Relaxed structures from a DFT study of the gas-phase abstraction Ti(N(CH3)2)4 + CH3 → Ti(CH3NCH2)(N(CH3)2)3 + CH4

They can include metastable forms and fragments. Learned potentials proposed many of the starting structures.

A free molecule (8 C, 23 H, 4 N and 1 Ti atoms, doublet), relaxed in ωB97X-D3(BJ):
36
pbc="F F F"
Ti -0.164 -0.097 0.069
C -0.934 2.456 -1.366
H -1.618 2.588 -0.521
H -0.912 3.207 -2.17
N -0.182 1.425 -1.391
C 0.739 1.239 -2.511
H 1.765 1.194 -2.119
H 0.521 0.275 -2.991
H 0.662 2.054 -3.249
C 1.869 -0.424 2.1
H 1.881 0.066 3.097
H 2.898 -0.796 1.909
H 1.212 -1.308 2.176
N 1.401 0.463 1.055
C 2.244 1.625 0.92
H 2.307 2.211 1.861
H 1.854 2.303 0.143
H 3.289 1.362 0.644
C -1.955 0.84 2.395
H -0.98 1.129 2.817
H -2.588 1.751 2.341
H -2.446 0.152 3.113
N -1.767 0.231 1.101
C -3.003 -0.178 0.471
H -2.808 -0.578 -0.543
H -3.713 0.666 0.349
H -3.534 -0.973 1.035
C 1.555 -2.11 -1.316
H 2.26 -1.294 -1.09
H 1.57 -2.281 -2.414
H 1.956 -3.031 -0.844
N 0.234 -1.783 -0.825
C -0.703 -2.865 -1.023
H -0.856 -3.104 -2.097
H -0.366 -3.801 -0.531
H -1.688 -2.614 -0.596

The reactants' complex (9 C, 27 H, 4 N and 1 Ti atoms, doublet), relaxed in ωB97X-D3(BJ):
41
pbc="F F F"
Ti -0.003 0.183 -0.296
C 1.221 -2.486 -0.022
H 1.461 -2.974 0.944
H 0.178 -2.737 -0.268
H 1.868 -2.945 -0.796
N 1.403 -1.052 0.038
C 2.758 -0.669 0.371
H 2.851 0.427 0.404
H 3.068 -1.069 1.358
H 3.484 -1.047 -0.376
C -1.289 1.019 -2.727
H -1.848 0.344 -3.405
H -1.024 1.926 -3.306
H -1.975 1.325 -1.92
N -0.114 0.372 -2.176
C 0.819 -0.075 -3.186
H 0.349 -0.796 -3.886
H 1.68 -0.57 -2.713
H 1.198 0.77 -3.793
C 0.694 1.851 1.875
H 0.578 0.832 2.286
H -0.001 2.513 2.43
H 1.726 2.182 2.103
N 0.429 1.862 0.449
C 0.588 3.159 -0.165
H -0.1 3.907 0.276
H 0.38 3.094 -1.243
H 1.619 3.546 -0.04
C -2.377 -1.498 -0.388
H -1.776 -1.828 -1.251
H -2.556 -2.382 0.257
H -3.361 -1.171 -0.78
N -1.705 -0.431 0.324
C -2.504 0.116 1.398
H -3.46 0.535 1.023
H -1.964 0.925 1.911
H -2.759 -0.652 2.156
C 0.112 -1.631 3.284
H -0.416 -1.603 2.329
H -0.433 -1.531 4.225
H 1.199 -1.743 3.296
